Relaxed surfaces of LaBi2O4Cl (P21/c)

Miller indices refer to the conventional cell with roughly a = 9.1 Å, b = 11.4 Å, c = 5.6 Å, beta = 90.5°. A slab's termination, or an adsorbate's site, needn't be the most stable one. Unless it was free, the lattice is the bulk crystal's, which may come from another functional.

A (100) slab (16 Bi, 8 Cl, 8 La and 32 O atoms), relaxed in r2SCAN:
64
Lattice="5.6144 0 0 0 11.6007 0 0 0 34.0769" pbc="T T F"
Cl 1.436 7.38 8.219
Cl 4.243 10.021 8.219
Bi 4.175 7.471 9.811
Bi 1.368 9.93 9.811
Bi 4.264 0.988 9.866
Bi 1.457 4.813 9.866
O 2.857 6.005 10.917
O 0.05 11.396 10.917
O 2.77 0.068 10.968
O 5.577 5.733 10.968
O 5.603 8.622 10.957
O 2.796 8.779 10.957
O 4.853 2.381 11.286
O 2.046 3.42 11.286
La 1.267 1.509 12.41
La 4.074 4.291 12.41
La 1.411 7.294 12.56
La 4.218 10.107 12.56
O 3.535 8.12 13.594
O 0.728 9.28 13.594
O 2.725 0.006 14.016
O 2.66 2.832 14.035
O 5.468 2.969 14.035
O 5.533 5.794 14.016
O 5.447 0.214 14.056
O 2.64 5.586 14.056
Bi 4.054 1.563 15.097
Bi 1.247 4.237 15.097
Bi 4.033 6.838 15.121
Bi 1.226 10.563 15.121
Cl 1.334 7.332 16.933
Cl 4.141 10.069 16.933
Cl 1.262 1.532 17.144
Cl 4.069 4.269 17.144
Bi 4.178 1.037 18.955
Bi 1.371 4.763 18.955
Bi 4.157 7.363 18.98
Bi 1.349 10.038 18.98
O 2.764 6.014 20.021
O 5.55 8.632 20.042
O 2.743 8.769 20.042
O 5.571 11.387 20.021
O 5.486 5.806 20.061
O 2.678 11.595 20.061
O 4.676 2.32 20.483
O 1.869 3.48 20.483
La 1.186 1.494 21.516
La 3.993 4.307 21.516
La 1.33 7.31 21.667
La 4.137 10.091 21.667
O 3.358 8.181 22.791
O 0.551 9.22 22.791
O 2.608 2.822 23.12
O 5.415 2.978 23.12
O 5.441 5.868 23.109
O 2.634 11.533 23.109
O 5.353 0.205 23.16
O 2.546 5.595 23.16
Bi 3.947 6.788 24.211
Bi 1.14 10.613 24.211
Bi 4.036 1.67 24.265
Bi 1.228 4.13 24.265
Cl 1.161 1.579 25.858
Cl 3.968 4.221 25.858

A (100) slab (16 Bi, 8 Cl, 8 La and 32 O atoms), relaxed in r2SCAN:
64
Lattice="5.6144 0 0 0 11.6007 0 0 0 33.6012" pbc="T T F"
Cl 1.327 1.756 8.618
Cl 4.135 4.044 8.618
Bi 4.2 1.075 9.644
Bi 1.393 4.726 9.644
Bi 4.22 7.301 9.716
Bi 1.413 10.1 9.716
O 2.803 6.045 10.729
O 0.014 8.645 10.677
O 2.821 8.756 10.677
O 5.611 11.356 10.729
O 5.536 5.923 10.781
O 2.729 11.478 10.781
O 4.451 2.128 11.357
O 1.644 3.672 11.357
La 1.25 1.497 12.182
La 4.057 4.303 12.182
La 1.408 7.296 12.358
La 4.215 10.105 12.358
O 3.608 8.08 13.337
O 0.801 9.321 13.337
O 2.729 0.039 13.781
O 5.469 0.221 13.838
O 2.638 2.836 13.809
O 5.445 2.964 13.809
O 2.662 5.58 13.838
O 5.536 5.762 13.781
Bi 4.055 1.576 14.858
Bi 1.248 4.224 14.858
Bi 4.053 6.82 14.899
Bi 1.246 10.581 14.899
Cl 1.348 7.346 16.657
Cl 4.155 10.055 16.657
Cl 1.248 1.546 16.944
Cl 4.056 4.254 16.944
Bi 4.158 1.02 18.702
Bi 1.351 4.781 18.702
Bi 4.156 7.376 18.743
Bi 1.348 10.025 18.743
O 5.482 5.839 19.82
O 2.742 6.021 19.764
O 5.573 8.636 19.793
O 2.766 8.765 19.793
O 5.549 11.38 19.764
O 2.675 11.562 19.82
O 4.603 2.28 20.264
O 1.796 3.521 20.264
La 1.189 1.496 21.244
La 3.996 4.304 21.244
La 1.346 7.298 21.419
La 4.154 10.103 21.419
O 3.76 7.928 22.244
O 0.953 9.473 22.244
O 2.675 0.122 22.82
O 5.482 5.678 22.82
O 5.408 0.244 22.872
O 2.582 2.845 22.924
O 5.39 2.955 22.924
O 2.6 5.556 22.872
Bi 3.99 1.5 23.885
Bi 1.183 4.3 23.885
Bi 4.01 6.875 23.957
Bi 1.203 10.526 23.957
Cl 1.269 7.557 24.983
Cl 4.076 9.844 24.983
